Relaxed point defects in CaHgSe2 (Pnnm)

Each is one defect in a periodic cell, named by the atoms that it adds and removes. Nearby atoms may have rearranged, and its site needn't be the most stable one. Unless it was free, the lattice is the bulk crystal's, which may come from another functional.

One Se vacancy (Ca12Hg12Se23, charge +2), relaxed in r2SCAN:
47
Lattice="6.825 -7.5001 0 -6.825 -7.5001 0 0 0 -13.1123" pbc="T T T"
Hg -1.314 -12.05 -13.105
Hg -0.105 -3.998 -13.106
Hg 3.31 -7.402 -11.013
Se -1.404 -5.995 -10.956
Se 1.452 -9.034 -10.925
Se -5.435 -8.896 -10.906
Hg -3.361 -7.517 -10.935
Se 5.439 -6.043 -10.924
Ca -3.531 -11.104 -10.844
Ca -3.254 -3.623 -10.669
Se 2.012 -12.682 -8.766
Hg 0.05 -11.153 -8.738
Se -1.969 -9.702 -8.746
Ca 0.046 -7.478 -8.73
Se 2.048 -5.247 -8.742
Hg 0.065 -3.743 -8.693
Ca -6.693 -7.471 -8.635
Se -1.865 -2.172 -8.647
Se -1.376 -13.476 -6.558
Ca -3.333 -11.243 -6.557
Se -5.281 -8.978 -6.553
Se 1.471 -8.97 -6.555
Hg -3.282 -7.5 -6.554
Hg 3.455 -7.469 -6.556
Se -1.35 -5.949 -6.556
Ca -3.372 -3.724 -6.556
Ca -6.697 -7.467 -4.474
Se -1.865 -2.171 -4.463
Hg 0.055 -11.148 -4.376
Se -1.968 -9.702 -4.367
Ca 0.047 -7.475 -4.38
Se 2.049 -5.245 -4.373
Hg 0.069 -3.739 -4.42
Se 2.013 -12.681 -4.347
Ca -3.252 -3.627 -2.442
Ca -3.527 -11.106 -2.268
Se 1.454 -9.035 -2.186
Se -5.431 -8.893 -2.209
Hg -3.356 -7.518 -2.177
Se -1.401 -5.995 -2.153
Se 5.436 -6.037 -2.184
Hg 3.317 -7.409 -2.103
Se -2.104 -9.67 -0.002
Ca 0.043 -7.622 0.001
Se 2.054 -5.266 0
Se -2.11 -2.495 0.001
Ca -0.202 -0.375 -0.001

One Se vacancy (Ca12Hg12Se23, charge -2), relaxed in r2SCAN:
47
Lattice="6.825 -7.5001 0 -6.825 -7.5001 0 0 0 -13.1123" pbc="T T T"
Ca -0.037 -7.503 -13.11
Hg -0.085 -3.854 -12.917
Ca -3.371 -11.051 -11.067
Se -1.407 -5.863 -11.074
Se 1.27 -1.549 -11.072
Hg 3.359 -7.39 -10.989
Se 5.4 -5.956 -11.004
Se 1.425 -8.962 -10.925
Ca 3.407 -11.241 -10.831
Hg -3.469 -7.477 -9.998
Hg 0.013 -3.698 -9.037
Ca 6.78 -7.515 -8.852
Se -2.066 -9.487 -8.836
Ca -0.011 -7.376 -8.844
Se -4.819 -5.408 -8.84
Se 2.048 -5.155 -8.842
Se -2.037 -2.269 -8.721
Hg -0.054 -11.222 -8.045
Ca -3.395 -11.167 -6.678
Hg -3.394 -7.508 -6.689
Ca 3.336 -11.303 -6.627
Se -5.439 -8.966 -6.572
Se 1.384 -8.958 -6.58
Se -1.418 -5.961 -6.557
Se 5.379 -6.002 -6.56
Hg 3.381 -7.481 -6.401
Hg -0.048 -11.214 -4.455
Se 1.941 -12.711 -4.365
Se -2.044 -9.725 -4.402
Ca -6.791 -7.495 -4.381
Ca -0.057 -7.451 -4.385
Se 2.012 -5.212 -4.422
Hg 0.024 -3.724 -4.363
Se -1.999 -2.273 -4.417
Ca 3.406 -11.238 -2.31
Se -5.431 -8.966 -2.177
Se 1.409 -8.959 -2.24
Hg 3.39 -7.467 -2.243
Se -1.512 -6.012 -2.179
Se 5.413 -6.023 -2.202
Ca 3.412 -3.756 -2.164
Hg -3.116 -7.95 -1.742
Se -1.802 -9.844 -0.157
Hg 0.777 -11.65 -0.083
Ca 6.61 -7.688 -0.013
Se 2.022 -5.232 -0.031
Se -2.15 -2.386 -0.049

One Se vacancy (Ca12Hg12Se23, charge +1, atomic moments summing to 0.5 μB), loosely relaxed in r2SCAN:
47
Lattice="6.825 -7.5001 0 -6.825 -7.5001 0 0 0 -13.1123" pbc="T T T"
Hg -0.104 -11.64 -13.102
Ca 6.604 -7.68 -13.11
Hg -0.048 -3.864 -13.11
Se -2.095 -2.429 -13.109
Se -5.438 -8.959 -10.968
Hg -3.382 -7.568 -10.985
Se -1.465 -6 -10.964
Ca -3.431 -11.219 -10.943
Se 1.43 -9.022 -10.936
Hg 3.369 -7.463 -10.949
Se 5.406 -6.005 -10.945
Ca 3.496 -11.156 -10.739
Se 1.979 -12.705 -8.78
Hg -0.002 -11.195 -8.762
Se -2.006 -9.722 -8.757
Se 2.016 -5.243 -8.759
Ca -6.788 -7.463 -8.725
Ca 0.003 -7.482 -8.745
Hg 0.044 -3.733 -8.722
Se -1.926 -2.216 -8.677
Ca -3.394 -11.233 -6.557
Ca 3.41 -11.242 -6.556
Se -5.37 -8.96 -6.555
Se 1.44 -8.968 -6.558
Hg -3.361 -7.497 -6.555
Hg 3.42 -7.458 -6.556
Se -1.4 -5.974 -6.557
Se 5.42 -5.975 -6.555
Se -2.006 -9.722 -4.355
Ca -6.788 -7.461 -4.385
Ca 0.004 -7.482 -4.37
Se 2.017 -5.241 -4.355
Hg 0.044 -3.734 -4.391
Se -1.925 -2.214 -4.435
Se 1.98 -12.705 -4.331
Hg -0.001 -11.193 -4.35
Ca 3.497 -11.155 -2.373
Ca -3.429 -11.218 -2.168
Se 1.433 -9.019 -2.179
Hg 3.371 -7.458 -2.17
Se -1.463 -5.998 -2.15
Se 5.408 -6.003 -2.162
Se -5.437 -8.956 -2.142
Hg -3.379 -7.568 -2.124
Se -1.985 -9.758 0.001
Ca 0.006 -7.568 -0.001
Se 1.998 -5.271 0

One Se vacancy (Ca12Hg12Se23, charge -1, atomic moments summing to 0.6 μB), relaxed in r2SCAN:
47
Lattice="6.825 -7.5001 0 -6.825 -7.5001 0 0 0 -13.1123" pbc="T T T"
Ca -0.051 -7.538 -13.107
Hg -0.073 -3.853 -13.069
Ca -3.369 -11.104 -11.054
Se 5.4 -5.964 -10.984
Se -1.454 -5.917 -11.007
Se 1.325 -1.498 -11.006
Se 1.422 -8.962 -10.912
Hg 3.363 -7.401 -10.949
Ca 3.408 -11.202 -10.825
Hg -3.449 -7.491 -10.28
Hg 0.015 -3.698 -8.917
Se 1.984 -12.802 -8.781
Se -2.042 -9.603 -8.775
Ca 6.792 -7.494 -8.804
Ca -0.02 -7.395 -8.799
Se 2.029 -5.172 -8.818
Se -2.017 -2.248 -8.715
Hg -0.036 -11.209 -8.545
Hg -3.406 -7.5 -6.705
Ca 3.375 -11.26 -6.578
Ca -3.435 -11.194 -6.613
Se -5.438 -8.961 -6.571
Se 1.388 -8.95 -6.577
Hg 3.376 -7.451 -6.551
Se -1.431 -5.967 -6.556
Se 5.386 -5.982 -6.567
Se 1.941 -12.705 -4.374
Hg -0.043 -11.205 -4.4
Se -2.041 -9.727 -4.391
Ca -6.79 -7.488 -4.362
Ca -0.065 -7.452 -4.362
Se 1.993 -5.227 -4.397
Hg 0.021 -3.717 -4.362
Se -1.991 -2.252 -4.395
Ca 3.397 -11.237 -2.299
Se -5.435 -8.978 -2.155
Se 1.408 -8.971 -2.221
Hg 3.396 -7.487 -2.236
Se 5.406 -6.027 -2.188
Se -1.519 -6.013 -2.146
Ca 3.415 -3.769 -2.148
Hg -3.132 -7.943 -1.727
Hg 0.762 -11.644 -0.061
Se -1.821 -9.855 -0.121
Ca 6.641 -7.646 -0.01
Se 1.997 -5.255 -0.001
Se -2.113 -2.38 -0.028

One Ca vacancy (Ca11Hg12Se24, charge -2), relaxed in r2SCAN:
47
Lattice="6.825 -7.5001 0 -6.825 -7.5001 0 0 0 -13.1123" pbc="T T T"
Hg -0.197 -11.812 -13.107
Hg -3.54 -7.459 -11.062
Hg 3.536 -7.534 -11.06
Ca -3.408 -3.748 -11.025
Ca -3.413 -11.247 -10.949
Se 1.472 -8.946 -10.944
Se -1.469 -6.053 -10.944
Se -1.414 -13.412 -10.832
Se 1.412 -1.583 -10.839
Se 1.995 -12.731 -8.752
Hg -0.039 -11.294 -8.75
Ca -6.823 -7.5 -8.807
Ca 0 -7.5 -8.787
Hg 0.042 -3.704 -8.753
Se -1.994 -2.27 -8.754
Se -1.985 -9.751 -8.722
Se 1.987 -5.247 -8.722
Se -5.417 -8.978 -6.559
Se 1.426 -8.976 -6.558
Hg -3.403 -7.52 -6.558
Hg 3.405 -7.48 -6.562
Se -1.426 -6.022 -6.558
Se 5.418 -6.022 -6.561
Ca -3.413 -3.75 -6.558
Ca 3.412 -3.749 -6.555
Se 1.992 -12.73 -4.365
Hg -0.043 -11.296 -4.363
Se -1.987 -9.753 -4.391
Se 1.986 -5.249 -4.393
Hg 0.04 -3.707 -4.364
Se -1.994 -2.269 -4.366
Ca 0 -7.5 -4.327
Ca 0 0.001 -4.309
Se -1.41 -13.416 -2.277
Se 1.416 -1.588 -2.287
Se 1.471 -8.946 -2.172
Se -1.47 -6.053 -2.169
Ca 3.414 -3.752 -2.16
Hg 3.543 -7.543 -2.05
Ca -3.412 -3.75 -2.094
Hg -3.543 -7.456 -2.05
Se -1.882 -9.883 -0.002
Se 4.732 -9.662 -0.004
Ca 0 -7.501 -0.001
Se -4.728 -5.337 -0.003
Se 1.887 -5.117 0.001
Hg 0.2 -3.193 -0.012

One Ca vacancy (Ca11Hg12Se24, charge -1, atomic moments summing to 0.6 μB), relaxed in r2SCAN:
47
Lattice="6.825 -7.5001 0 -6.825 -7.5001 0 0 0 -13.1123" pbc="T T T"
Hg 0.184 -3.292 -13.091
Se -2.128 -2.337 -13.097
Hg -3.489 -7.543 -11.002
Hg 3.481 -7.48 -10.987
Se -1.404 -13.437 -10.855
Se 1.469 -8.951 -10.936
Se -1.483 -6.062 -10.939
Ca -3.421 -3.758 -10.855
Ca 3.418 -3.762 -10.936
Se 1.4 -1.593 -10.848
Ca -0.002 -7.504 -8.77
Ca 6.819 -7.502 -8.782
Se 1.976 -12.75 -8.717
Hg -0.022 -11.265 -8.739
Se -1.988 -9.75 -8.726
Se 1.986 -5.257 -8.722
Hg 0.014 -3.751 -8.724
Se -1.982 -2.264 -8.719
Ca -3.411 -11.249 -6.558
Se -5.402 -8.977 -6.561
Se 1.418 -8.99 -6.557
Hg -3.385 -7.523 -6.562
Hg 3.387 -7.475 -6.554
Se -1.417 -6.009 -6.558
Se 5.403 -6.022 -6.554
Ca -3.412 -3.749 -6.558
Se 1.983 -12.735 -4.398
Hg -0.012 -11.248 -4.392
Se -1.985 -9.742 -4.393
Se 1.99 -5.249 -4.391
Hg 0.023 -3.734 -4.378
Se -1.974 -2.25 -4.399
Ca -6.817 -7.497 -4.333
Ca 0.003 -7.495 -4.345
Se -1.4 -13.406 -2.268
Ca -3.404 -3.742 -2.261
Se 1.404 -1.562 -2.26
Ca -3.418 -11.238 -2.18
Se 1.484 -8.937 -2.176
Se -1.467 -6.049 -2.178
Hg -3.478 -7.524 -2.127
Hg 3.49 -7.457 -2.113
Hg -0.184 -11.71 -0.026
Se -1.916 -9.857 0
Ca 0.001 -7.5 -0.001
Se -4.697 -5.163 -0.019
Se 1.916 -5.142 -0.003

One Hg vacancy (Ca12Hg11Se24, charge -1, atomic moments summing to 0.6 μB), loosely relaxed in r2SCAN:
47
Lattice="6.825 -7.5001 0 -6.825 -7.5001 0 0 0 -13.1123" pbc="T T T"
Ca 0.042 -7.544 -13.11
Hg -3.416 -7.497 -11.339
Ca -3.39 -11.175 -10.989
Ca -3.436 -3.824 -10.995
Se -5.434 -8.977 -10.939
Se 1.446 -9.019 -10.927
Hg 3.414 -7.5 -10.902
Se -1.397 -6.021 -10.933
Se 5.382 -5.979 -10.927
Ca -0.004 -14.988 -8.774
Hg 0 -11.252 -8.76
Ca 0.004 -7.516 -8.773
Se 1.996 -5.225 -8.771
Hg -0.001 -3.751 -8.787
Se -1.996 -2.274 -8.773
Se 1.988 -12.746 -8.746
Se -1.987 -9.757 -8.738
Se -5.413 -8.979 -6.555
Se 1.426 -8.987 -6.556
Hg -3.414 -7.499 -6.558
Hg 3.411 -7.499 -6.559
Se -1.415 -6.02 -6.559
Se 5.396 -6.012 -6.558
Ca -3.407 -3.755 -6.559
Ca 3.405 -3.744 -6.557
Se 1.985 -12.741 -4.379
Hg -0.004 -11.247 -4.356
Se -1.992 -9.754 -4.371
Ca -0.005 -14.982 -4.341
Ca -0.001 -7.512 -4.34
Se 1.992 -5.226 -4.343
Hg -0.002 -3.749 -4.327
Se -1.997 -2.273 -4.344
Se -5.43 -8.978 -2.177
Se 1.438 -9.018 -2.188
Hg 3.408 -7.5 -2.215
Se -1.399 -6.021 -2.171
Se 5.378 -5.983 -2.188
Ca -3.389 -11.179 -2.122
Ca -3.441 -3.819 -2.129
Hg -3.412 -7.503 -1.752
Se -2.056 -9.593 -0.002
Ca 6.779 -7.455 -0.001
Se -4.772 -5.406 -0.012
Se 2.008 -5.223 0.001
Hg -0.001 -3.748 -0.002
Se -2.011 -2.276 -0.004

One interstitial Se atom (Ca12Hg12Se25, charge -2), loosely relaxed in r2SCAN:
49
Lattice="6.825 -7.5001 0 -6.825 -7.5001 0 0 0 -13.1123" pbc="T T T"
Ca -0.041 -14.934 -13.096
Se -2.3 -9.625 -13.055
Ca -0.106 -7.609 -13.067
Se 1.901 -5.302 -13.092
Hg -0.051 -3.756 -13.069
Se -2 -2.212 -13.069
Se 0.957 -12.43 -12.047
Se 1.292 -9.089 -10.851
Se -5.457 -8.942 -10.865
Hg -3.355 -7.566 -10.919
Ca -3.419 -3.802 -10.923
Ca 3.331 -3.756 -10.942
Se 5.184 -6.094 -10.792
Se -1.356 -6.046 -10.756
Hg 3.167 -7.507 -10.735
Hg 0.003 -11.285 -8.656
Se -2.013 -9.813 -8.711
Ca -0.005 -7.558 -8.665
Ca 6.797 -7.48 -8.709
Se 1.95 -5.225 -8.689
Hg -0.052 -3.763 -8.683
Se -2.024 -2.262 -8.714
Se 2.019 -12.756 -8.582
Se -5.423 -8.951 -6.529
Se 1.427 -9.034 -6.53
Hg -3.417 -7.489 -6.529
Hg 3.398 -7.501 -6.479
Se -1.387 -6.065 -6.48
Se 5.388 -5.998 -6.54
Ca 3.375 -3.762 -6.526
Ca -3.362 -3.75 -6.508
Hg 0.026 -3.711 -4.612
Se 2.06 -12.714 -4.37
Se -2.031 -9.81 -4.388
Se 1.949 -5.295 -4.379
Se -1.943 -2.172 -4.41
Ca 0.001 -14.883 -4.292
Hg 0.009 -11.27 -4.286
Ca 0.05 -7.622 -4.265
Hg 3.382 -7.502 -3.158
Se 1.311 -1.533 -2.253
Ca 3.509 -11.13 -2.249
Hg -3.361 -7.724 -2.222
Se -1.414 -6.1 -2.226
Se -1.319 -13.282 -2.097
Ca 3.31 -3.802 -2.135
Se 1.293 -9.246 -2.02
Hg -0.262 -11.089 -0.91
Se -4.001 -5.6 -0.222

One interstitial Se atom (Ca12Hg12Se25, charge -1, atomic moments summing to 0.6 μB), relaxed in r2SCAN:
49
Lattice="6.825 -7.5001 0 -6.825 -7.5001 0 0 0 -13.1123" pbc="T T T"
Se -2.258 -9.576 -13.085
Ca 6.782 -7.491 -13.082
Se 1.938 -5.266 -13.1
Hg -0.038 -3.749 -13.106
Se -2.012 -2.234 -13.106
Ca -0.079 -7.531 -13.048
Se 0.932 -12.426 -12.14
Se 1.297 -9.078 -10.884
Se -5.428 -8.965 -10.886
Hg -3.331 -7.573 -10.948
Ca -3.431 -3.805 -10.945
Ca 3.361 -3.753 -10.927
Se 5.199 -6.113 -10.849
Se -1.346 -6.03 -10.759
Hg 3.169 -7.489 -10.744
Hg -0.006 -11.298 -8.684
Se -2.005 -9.812 -8.716
Ca -0.006 -7.562 -8.681
Ca 6.784 -7.512 -8.741
Se 1.954 -5.237 -8.695
Hg -0.066 -3.79 -8.703
Se -2.036 -2.279 -8.74
Se 1.991 -12.785 -8.64
Se -5.428 -8.995 -6.55
Se 1.429 -9.018 -6.512
Hg -3.445 -7.495 -6.535
Hg 3.395 -7.501 -6.547
Se -1.43 -6.039 -6.513
Se 5.379 -6.011 -6.546
Ca -3.415 -3.767 -6.549
Ca 3.389 -3.759 -6.543
Ca 0.012 -14.958 -4.377
Se 2.008 -12.737 -4.369
Se -2.026 -9.779 -4.391
Ca -0.012 -7.545 -4.354
Se 1.981 -5.271 -4.362
Hg 0.028 -3.726 -4.376
Se -1.965 -2.228 -4.435
Hg -0.01 -11.264 -4.227
Ca -3.321 -3.695 -2.283
Se 1.31 -1.526 -2.257
Se -1.405 -13.426 -2.191
Se 1.397 -9.07 -2.159
Hg -3.341 -7.73 -2.211
Hg 3.403 -7.484 -2.237
Se -1.4 -6.079 -2.225
Ca 3.318 -3.734 -2.156
Hg -0.25 -11.035 -0.948
Se -3.978 -5.62 -0.238

Se in place of one Ca atom (Ca11Hg12Se25, charge -2), loosely relaxed in r2SCAN:
48
Lattice="6.825 -7.5001 0 -6.825 -7.5001 0 0 0 -13.1123" pbc="T T T"
Ca 0.022 -7.414 -13.088
Hg 0.084 -11.171 -12.963
Se -1.991 -9.724 -12.993
Se -4.755 -5.229 -12.99
Se 1.927 -5.121 -13.037
Se -1.97 -2.481 -13.045
Hg -3.452 -7.479 -10.995
Se -1.359 -13.465 -10.88
Ca 3.391 -11.265 -10.881
Se 1.489 -8.923 -10.911
Hg 3.487 -7.429 -10.948
Se -1.438 -6.008 -10.895
Ca 3.456 -3.803 -10.879
Se -5.357 -9.073 -10.787
Ca 6.805 -7.504 -8.788
Se 1.991 -12.76 -8.729
Hg -0.057 -11.336 -8.735
Se -1.983 -9.764 -8.685
Ca 0.006 -7.529 -8.747
Se 1.994 -5.27 -8.694
Hg 0.009 -3.782 -8.727
Se -1.973 -2.28 -8.733
Se -5.438 -9.011 -6.55
Se 1.453 -8.998 -6.562
Hg -3.451 -7.519 -6.557
Hg 3.422 -7.475 -6.566
Se -1.421 -6.088 -6.56
Se 5.435 -6.003 -6.592
Ca -3.406 -3.751 -6.57
Ca 3.408 -3.76 -6.499
Se -4.705 -5.332 -4.498
Hg -0.171 -3.839 -4.477
Se 1.843 -5.245 -4.436
Ca -0.008 -14.988 -4.322
Se -1.944 -9.887 -4.31
Ca 0.022 -7.615 -4.319
Se -2.077 -2.282 -4.345
Hg 0.1 -11.354 -4.009
Se 4.409 -6.394 -2.978
Se 1.499 -1.663 -2.372
Se -1.428 -6.083 -2.171
Ca -3.456 -3.934 -2.154
Se 1.297 -9.144 -2.099
Hg -3.404 -7.599 -2.108
Ca 3.442 -3.855 -2.091
Se -0.435 -13.309 -1.811
Hg 3.691 -8.231 -1.388
Hg 0.607 -2.811 -0.037

Se in place of one Ca atom (Ca11Hg12Se25, charge -4), relaxed in r2SCAN:
48
Lattice="6.825 -7.5001 0 -6.825 -7.5001 0 0 0 -13.1123" pbc="T T T"
Se -4.715 -5.329 -13.063
Hg -0.187 -11.771 -13.025
Se -1.956 -9.882 -13.001
Se 4.672 -9.706 -13.01
Ca -0.06 -7.562 -13.042
Se 1.81 -5.153 -13.021
Hg -0.016 -3.446 -12.951
Hg 3.556 -7.579 -10.992
Hg -3.572 -7.457 -11.045
Ca -3.433 -3.788 -10.957
Se 1.467 -8.967 -10.883
Se -1.472 -6.089 -10.867
Ca 3.38 -3.771 -10.888
Se 1.405 -1.601 -10.811
Se 5.372 -5.916 -10.649
Ca -6.766 -7.529 -8.767
Se -1.956 -9.792 -8.682
Ca 0.038 -7.528 -8.712
Se 2.016 -5.274 -8.667
Se -4.769 -5.242 -8.677
Hg 0.064 -3.741 -8.678
Se -1.957 -2.289 -8.721
Hg 0.046 -11.271 -8.646
Se -1.292 -13.553 -6.612
Se -5.31 -9.048 -6.626
Se -1.332 -6.022 -6.563
Se 1.463 -9.007 -6.547
Ca -3.313 -3.733 -6.475
Hg -3.17 -7.725 -6.444
Ca 3.499 -3.865 -6.447
Hg 3.494 -7.514 -6.322
Hg 0.075 -3.739 -4.73
Se -1.98 -9.685 -4.472
Ca -6.557 -7.544 -4.418
Se -4.591 -5.212 -4.384
Se 4.9 -9.603 -4.301
Ca -0.033 -7.542 -4.273
Se 2.007 -5.447 -4.322
Hg 0.343 -10.951 -3.826
Se -1.359 -13 -3.244
Hg 3.254 -7.703 -3.193
Se 1.468 -1.63 -2.28
Hg -3.432 -7.574 -2.123
Se -1.424 -6.07 -2.089
Ca 3.408 -3.882 -2.078
Ca -3.375 -3.739 -2.07
Se 1.244 -9.211 -1.966
Se 5.007 -6.293 -1.063

Se in place of one Ca atom (Ca11Hg12Se25, charge -1, atomic moments summing to 0.7 μB), relaxed in r2SCAN:
48
Lattice="6.825 -7.5001 0 -6.825 -7.5001 0 0 0 -13.1123" pbc="T T T"
Ca 0.014 -7.391 -13.082
Se -1.965 -2.598 -13.07
Se 1.994 -12.727 -13.009
Hg 0.116 -11.037 -13.023
Se -2.015 -9.705 -13.029
Se 1.929 -5.123 -13.045
Hg -3.444 -7.521 -10.953
Se -1.375 -13.47 -10.901
Se 1.461 -8.921 -10.906
Hg 3.441 -7.403 -10.919
Se -1.471 -6.005 -10.891
Ca 3.448 -3.816 -10.881
Ca 3.359 -11.262 -10.844
Se -5.362 -9.095 -10.768
Ca 6.769 -7.5 -8.789
Se 1.96 -12.77 -8.706
Hg -0.088 -11.35 -8.73
Se -2.005 -9.774 -8.676
Ca -0.028 -7.525 -8.736
Se 1.975 -5.287 -8.683
Hg -0.009 -3.793 -8.715
Se -1.988 -2.285 -8.72
Se -5.431 -9.027 -6.578
Hg -3.44 -7.54 -6.562
Ca -3.408 -3.758 -6.576
Se 1.413 -9.019 -6.544
Hg 3.369 -7.483 -6.524
Se -1.44 -6.066 -6.525
Se 5.394 -6.033 -6.548
Ca 3.395 -3.776 -6.509
Se -4.787 -5.335 -4.475
Se 1.911 -5.274 -4.397
Hg -0.119 -3.865 -4.416
Ca -0.033 -0.09 -4.4
Hg 0.131 -11.207 -4.26
Se -1.964 -9.845 -4.308
Ca 0.018 -7.568 -4.313
Se -2.061 -2.328 -4.336
Se 4.56 -6.302 -2.807
Se 1.462 -1.64 -2.355
Se -1.441 -6.093 -2.177
Ca -3.456 -3.953 -2.176
Se 1.368 -9.091 -2.111
Hg -3.363 -7.667 -2.136
Ca 3.369 -3.791 -2.09
Se -0.137 -13.276 -1.918
Hg 3.774 -8.285 -1.387
Hg 0.637 -2.808 0

Se in place of one Ca atom (Ca11Hg12Se25, charge -3, atomic moments summing to 0.6 μB), relaxed in r2SCAN:
48
Lattice="6.825 -7.5001 0 -6.825 -7.5001 0 0 0 -13.1123" pbc="T T T"
Se 2.09 -12.699 -13.077
Ca 0.029 -7.51 -13.106
Se 1.949 -5.185 -13.065
Se -1.974 -2.356 -13.111
Hg 0.106 -11.161 -12.979
Se -2.002 -9.766 -13.016
Hg 3.461 -7.437 -11.094
Hg -3.42 -7.517 -10.961
Ca -3.373 -3.751 -10.968
Se -1.407 -6.046 -10.911
Ca 3.445 -3.813 -10.885
Se -1.376 -13.437 -10.794
Se -5.338 -9.087 -10.771
Se 1.459 -8.991 -10.837
Se 2.016 -12.764 -8.757
Ca -0.008 -0.012 -8.776
Hg -0.073 -11.387 -8.747
Se -1.987 -9.79 -8.678
Ca 0.009 -7.557 -8.733
Se 1.991 -5.283 -8.691
Hg 0.015 -3.783 -8.706
Se -1.967 -2.287 -8.745
Se 1.458 -8.995 -6.55
Hg 3.441 -7.489 -6.574
Se -1.414 -6.092 -6.564
Se 5.454 -6.015 -6.576
Ca -3.41 -3.755 -6.569
Se -5.434 -9.01 -6.543
Hg -3.477 -7.481 -6.537
Ca 3.421 -3.78 -6.498
Se -4.678 -5.311 -4.481
Hg -0.172 -3.868 -4.529
Se -1.938 -9.888 -4.363
Se 1.857 -5.256 -4.435
Se -2.041 -2.272 -4.411
Ca 0.005 -7.621 -4.306
Ca -6.803 -7.489 -4.285
Hg 0.125 -11.326 -3.823
Se 4.376 -6.492 -3.04
Se 1.542 -1.694 -2.381
Se 1.303 -9.168 -2.175
Hg -3.381 -7.604 -2.186
Se -1.412 -6.077 -2.154
Ca 3.5 -3.898 -2.162
Ca -3.39 -3.776 -2.174
Se -0.504 -13.321 -1.833
Hg 3.345 -7.751 -0.918
Hg 0.54 -2.928 -0.034

Ca in place of one Se atom (Ca13Hg12Se23, charge +2), relaxed in r2SCAN:
48
Lattice="6.825 -7.5001 0 -6.825 -7.5001 0 0 0 -13.1123" pbc="T T T"
Se -1.866 -9.788 -13.104
Ca 0.093 -7.619 -13.111
Hg -0.05 -3.783 -13.108
Se -5.376 -8.763 -11.06
Se -1.65 -6.06 -11.081
Ca -3.418 -11.181 -11.028
Se 1.391 -8.978 -10.864
Se 5.332 -5.935 -10.911
Ca 3.43 -11.132 -10.77
Hg 3.33 -7.414 -10.81
Hg -3.165 -7.857 -10.073
Se 1.977 -12.668 -8.757
Hg 0.06 -11.097 -8.84
Se 1.941 -5.16 -8.832
Hg -0.018 -3.648 -8.797
Ca -0.046 -14.88 -8.74
Se 4.835 -9.653 -8.708
Ca -0.001 -7.384 -8.727
Se -2.031 -9.75 -8.547
Ca 3.382 -11.158 -6.561
Se -5.426 -8.9 -6.555
Se 1.398 -8.897 -6.557
Hg -3.457 -7.388 -6.557
Hg 3.415 -7.436 -6.555
Se -1.457 -5.912 -6.556
Se 5.362 -5.893 -6.552
Ca 3.224 -3.812 -6.55
Se -2.036 -9.76 -4.538
Ca -0.044 -14.882 -4.373
Se 1.983 -12.667 -4.361
Se 4.832 -9.651 -4.409
Ca 0 -7.389 -4.385
Hg 0.069 -11.092 -4.27
Se 1.938 -5.159 -4.272
Hg -0.029 -3.658 -4.313
Hg -3.184 -7.821 -3.061
Ca 3.433 -11.13 -2.342
Hg 3.336 -7.415 -2.304
Se 1.393 -8.976 -2.247
Se 5.335 -5.932 -2.202
Ca -3.412 -11.172 -2.08
Se -5.375 -8.752 -2.059
Se -1.647 -6.055 -2.035
Hg 0.78 -11.811 -0.007
Ca -3.541 -7.479 -0.004
Ca 6.372 -7.515 0
Se 1.947 -5.234 -0.001
Se -2.111 -2.389 0.001

Ca in place of one Se atom (Ca13Hg12Se23, charge +4), relaxed in r2SCAN:
48
Lattice="6.825 -7.5001 0 -6.825 -7.5001 0 0 0 -13.1123" pbc="T T T"
Hg -1.352 -11.994 -13.068
Ca -3.323 -6.117 -13.1
Hg -0.05 -4.008 -13.104
Se -5.462 -8.848 -10.962
Se -1.504 -6.026 -10.965
Se 1.413 -8.99 -10.865
Hg 3.224 -7.294 -10.924
Se 5.425 -6.05 -10.947
Ca 3.202 -3.645 -10.836
Ca 3.566 -10.91 -10.452
Hg -3.127 -7.942 -10.518
Se 2.015 -12.654 -8.83
Hg 0.059 -11.122 -8.822
Se -2.012 -9.721 -8.676
Ca 0.029 -7.448 -8.66
Se 2 -5.246 -8.745
Hg 0.097 -3.637 -8.686
Ca -6.679 -7.4 -8.624
Se -1.818 -2.06 -8.523
Se -1.383 -13.397 -6.553
Ca 3.424 -11.213 -6.565
Se 1.482 -8.948 -6.561
Hg -3.307 -7.455 -6.553
Hg 3.467 -7.426 -6.555
Se -1.383 -5.902 -6.561
Ca 3.392 -3.788 -6.551
Se -5.288 -8.946 -6.548
Se -1.822 -2.072 -4.588
Ca -6.696 -7.4 -4.474
Ca 0.036 -7.443 -4.457
Se -2.006 -9.71 -4.437
Se 2.009 -5.245 -4.359
Hg 0.108 -3.634 -4.417
Se 2.012 -12.657 -4.31
Hg 0.062 -11.118 -4.31
Ca 3.563 -10.937 -2.662
Hg -3.17 -7.918 -2.602
Se 1.437 -8.983 -2.26
Ca 3.247 -3.653 -2.271
Se -5.477 -8.878 -2.162
Hg 3.267 -7.308 -2.202
Se -1.516 -6.037 -2.144
Se 5.432 -6.006 -2.147
Se -2.131 -9.589 -0.006
Ca 6.349 -7.992 -0.003
Ca 0.161 -7.689 -0.009
Se 2.075 -5.287 0
Se -2.272 -2.84 -0.004
